Relaxed structures from a DFT study of atomic I adsorbed on Al/Ni-terminated NiAl(110) precovered with 3.2 I per nm²

They can include metastable forms and reference structures, such as a clean host or a free molecule. Learned potentials proposed many of the starting structures, and made any amorphous part.

A slab (Al32I4Ni32), relaxed in rev-vdW-DF2 with the first 32 atoms held:
68
Lattice="9.9787 0 0 -3.3262 9.408 0 0 0 22.5" pbc="T T F"
Ni 0 0 6
Al 2.495 0 6
Ni 4.989 0 6
Al 7.484 0 6
Al -0.832 2.352 6
Ni 1.663 2.352 6
Al 4.158 2.352 6
Ni 6.652 2.352 6
Ni -1.663 4.704 6
Al 0.832 4.704 6
Ni 3.326 4.704 6
Al 5.821 4.704 6
Al -2.495 7.056 6
Ni 0 7.056 6
Al 2.495 7.056 6
Ni 4.989 7.056 6
Al 0.832 1.176 8.037
Ni 3.326 1.176 8.037
Al 5.821 1.176 8.037
Ni 8.316 1.176 8.037
Ni 0 3.528 8.037
Al 2.495 3.528 8.037
Ni 4.989 3.528 8.037
Al 7.484 3.528 8.037
Al -0.832 5.88 8.037
Ni 1.663 5.88 8.037
Al 4.158 5.88 8.037
Ni 6.653 5.88 8.037
Ni -1.663 8.232 8.037
Al 0.832 8.232 8.037
Ni 3.326 8.232 8.037
Al 5.821 8.232 8.037
Al -0.83 2.351 10.044
Al 4.157 2.353 10.044
Al -2.496 7.057 10.044
Al 2.496 7.055 10.044
Ni 0 0 10.073
Ni 4.99 0 10.067
Al 7.482 0.001 10.055
Ni 1.663 2.352 10.072
Ni 6.653 2.352 10.066
Ni -1.663 4.704 10.065
Al 0.83 4.705 10.055
Ni 3.327 4.704 10.072
Al 5.823 4.703 10.056
Ni 0 7.056 10.067
Ni 4.989 7.056 10.072
Al -0.83 9.406 10.055
Ni 3.342 1.177 12.022
Ni 8.311 1.192 12.023
Ni -0.016 3.527 12.023
Ni 4.994 3.513 12.022
Ni 1.659 5.895 12.023
Ni 6.669 5.881 12.023
Ni -1.658 8.216 12.023
Ni 3.31 8.231 12.023
Al 0.885 1.138 12.076
Al 5.865 1.145 12.084
Al 2.442 3.566 12.076
Al 7.44 3.56 12.084
Al -0.787 5.848 12.084
Al 4.211 5.842 12.076
Al 0.787 8.263 12.084
Al 5.767 8.27 12.076
I -0.647 2.222 14.285
I 3.976 2.482 14.284
I 2.677 6.928 14.285
I 7.301 7.187 14.285

A slab (Al32I4Ni32), relaxed in rev-vdW-DF2 with the first 32 atoms held:
68
Lattice="9.9787 0 0 -3.3262 9.408 0 0 0 22.5" pbc="T T F"
Ni 0 0 6
Al 2.495 0 6
Ni 4.989 0 6
Al 7.484 0 6
Al -0.832 2.352 6
Ni 1.663 2.352 6
Al 4.158 2.352 6
Ni 6.652 2.352 6
Ni -1.663 4.704 6
Al 0.832 4.704 6
Ni 3.326 4.704 6
Al 5.821 4.704 6
Al -2.495 7.056 6
Ni 0 7.056 6
Al 2.495 7.056 6
Ni 4.989 7.056 6
Al 0.832 1.176 8.037
Ni 3.326 1.176 8.037
Al 5.821 1.176 8.037
Ni 8.316 1.176 8.037
Ni 0 3.528 8.037
Al 2.495 3.528 8.037
Ni 4.989 3.528 8.037
Al 7.484 3.528 8.037
Al -0.832 5.88 8.037
Ni 1.663 5.88 8.037
Al 4.158 5.88 8.037
Ni 6.653 5.88 8.037
Ni -1.663 8.232 8.037
Al 0.832 8.232 8.037
Ni 3.326 8.232 8.037
Al 5.821 8.232 8.037
Al 2.494 0.001 10.044
Al 7.485 0 10.044
Al 0.833 4.703 10.044
Al 5.819 4.705 10.044
Ni 0 0 10.073
Ni 4.989 0 10.067
Ni 1.664 2.352 10.073
Al 4.16 2.351 10.056
Ni 6.653 2.353 10.066
Al 9.145 2.354 10.055
Ni -1.663 4.704 10.066
Ni 3.326 4.704 10.074
Al -2.493 7.054 10.055
Ni 0 7.055 10.066
Al 2.492 7.058 10.056
Ni 4.989 7.056 10.073
Ni 3.331 1.159 12.023
Ni 8.298 1.176 12.024
Ni -0.005 3.545 12.024
Ni 5.008 3.529 12.024
Ni 1.644 5.879 12.024
Ni 6.657 5.863 12.024
Ni -1.646 8.233 12.023
Ni 3.321 8.25 12.024
Al 0.777 1.214 12.075
Al 5.777 1.208 12.085
Al 2.549 3.49 12.075
Al 7.528 3.497 12.085
Al -0.876 5.911 12.085
Al 4.103 5.919 12.075
Al 0.875 8.201 12.085
Al 5.875 8.194 12.075
I 2.302 0.137 14.283
I 1.027 4.567 14.283
I 5.623 4.843 14.284
I 4.35 9.272 14.283
